Relaxed point defects in ZnSiAs2 (I-42d)

Each is one defect in a periodic cell, named by the atoms that it adds and removes. Nearby atoms may have rearranged, and its site needn't be the most stable one. Unless it was free, the lattice is the bulk crystal's, which may come from another functional.

Ga in place of one Si atom (As48GaSi23Zn24, charge -1), relaxed in r2SCAN:
96
Lattice="-8.4085 -8.4085 -5.4631 8.4085 -8.4085 -5.4631 5.6056 -5.6056 10.9263" pbc="T T T"
As 1.478 -15.424 -9.551
Zn -0.035 -14.021 -8.204
As 1.44 -18.177 -6.861
As 1.394 -12.557 -6.833
As -4.212 -12.543 -6.834
Si -0.007 -11.232 -5.462
Si 5.614 -11.202 -5.452
Zn 2.788 -8.43 -5.466
Zn 8.403 -8.406 -5.453
Zn 2.797 -14.019 -5.438
As 4.263 -18.215 -4.089
As 1.355 -15.381 -4.06
As -1.331 -12.63 -4.095
As 4.285 -12.606 -4.102
As -4.259 -9.815 -4.125
As 1.321 -9.831 -4.095
As 6.932 -9.802 -4.085
As -1.336 -7.018 -4.09
As 4.253 -7.017 -4.124
Zn 2.799 -16.786 -2.719
Si 0.029 -14.01 -2.721
Si 5.607 -14.005 -2.724
Zn -2.807 -11.225 -2.739
Zn 2.808 -11.217 -2.72
Zn 8.441 -11.208 -2.739
Si -5.598 -8.447 -2.736
Si -0.003 -8.425 -2.727
Si 5.598 -8.375 -2.733
Zn -2.817 -5.615 -2.727
Zn 2.799 -5.615 -2.737
As 4.198 -20.953 -1.363
As -1.394 -15.348 -1.372
As 7.012 -12.674 -1.374
As -1.41 -9.747 -1.359
As 4.214 -9.738 -1.369
As -4.218 -7.087 -1.368
As 1.4 -7.094 -1.371
As 6.971 -7.054 -1.399
As -1.409 -4.136 -1.365
As 4.218 -15.334 -1.347
As 1.396 -12.669 -1.341
Zn 5.616 -16.813 0.003
Si 2.792 -14.016 0.009
Si 8.407 -14.004 0
Zn -0.004 -11.207 0.017
Zn 5.609 -11.215 0.019
Si -2.817 -8.411 0.001
Si 2.811 -8.415 0
Ga 8.409 -8.411 0.001
Zn -0.006 -5.623 -0.01
Zn 5.601 -5.619 -0.015
Si 2.801 -2.805 -0.011
As 4.121 -18.211 1.342
As 1.475 -4.222 1.343
As 1.462 -15.428 1.363
As 7.085 -15.414 1.367
As -1.486 -12.614 1.369
As 4.119 -12.62 1.366
As 9.726 -12.606 1.372
As 1.474 -9.802 1.372
As 7.048 -9.847 1.398
As -1.483 -7.011 1.367
As 4.136 -7.018 1.374
Si 2.799 -16.823 2.729
Si 8.4 -16.823 2.743
Zn -0.008 -14.02 2.728
Zn 5.6 -14.016 2.727
Zn 11.198 -14.012 2.728
Si -2.815 -11.208 2.736
Si 2.8 -11.211 2.737
Si 8.366 -11.219 2.739
Zn -0.006 -8.407 2.735
Zn 5.607 -8.441 2.74
Si 2.804 -5.611 2.729
As 4.212 -15.501 4.087
As 9.809 -15.497 4.097
As 6.994 -12.564 4.116
As 1.399 -12.547 4.094
As -1.401 -9.889 4.099
As 4.185 -9.887 4.118
As 9.799 -9.89 4.08
As 1.396 -6.932 4.1
As 4.205 -4.289 4.102
Zn 2.815 -14.022 5.446
Si -0.005 -11.224 5.469
Si 5.594 -11.223 5.469
Si 11.191 -11.21 5.454
Zn 2.788 -8.408 5.472
Zn 8.402 -8.425 5.454
Si 5.612 -5.619 5.455
Zn 2.798 -2.805 5.451
As 1.318 -9.813 6.833
As 6.924 -9.817 6.831
As 4.273 -7.006 6.829
Si 5.598 -8.412 8.198
As 6.995 -7.077 9.56
